Computed properties of LaY5Cl6 (Cm)

This crystal was built from YB (R-3m; itself a constructed crystal) by replacing B by Cl, then replacing 16.7% of the Y by La in an ordered pattern.

We optimised the atoms and lattice with plane-wave rVV10 in the DFT code, keeping the symmetry. For comparison we relaxed it with r2SCAN+D3(BJ).

Computing times, on virtual CPUs of a shared AMD EPYC server
Method | k-points | One run
rVV10 | 6×6×3 | 92 s on 1 CPU
r2SCAN+D3(BJ) | 6×6×3 | 2 min on 1 CPU
One run is the wall time to compute the 12-atom cell from scratch, at fixed geometry with those k-points, plus any analysis of its bands, orbitals and charges, which differs between methods.

The density of states is a broadened average over interpolated bands, and can be 20% or more from the value at the Fermi level itself. The geometry comes from the rVV10 functional, which tends to make lattice constants too large, by up to about 3%.

The crystal is monoclinic (Cm). Its primitive cell in extended XYZ format, in Å:
12
Lattice="-5.6625 3.2685 0.0007 5.6631 3.2696 -0.0014 -1.8864 -1.0891 -9.3044" pbc="T T T"
Cl 1.817 1.049 -7.877
Cl -1.886 1.173 -7.875
Cl 0.073 4.319 -7.876
Cl 0.002 4.363 -1.454
Cl 1.882 1.086 -1.454
Cl -1.883 1.089 -1.453
La 3.776 2.18 -5.989
Y 0.001 2.18 -6.118
Y -3.773 2.179 -6.118
Y -1.887 3.285 -3.204
Y -0.013 -0.008 -3.211
Y 1.902 3.261 -3.204

Property | rVV10 | r2SCAN+D3(BJ)
Formation energy (eV/atom) | −1.617 | −1.751
Volume per atom (Å³) | 28.71 | 28.66
Bulk modulus (GPa) | 28 | 24
Density of states within 0.4 eV of E_F (states/eV per atom) | 1.02 | 0.92
Shear modulus (GPa) | 12 | 11

It has no band gap in rVV10, and the states at the Fermi level are mainly Y d.

At 0 K, rVV10 finds no imaginary vibration at the zone centre.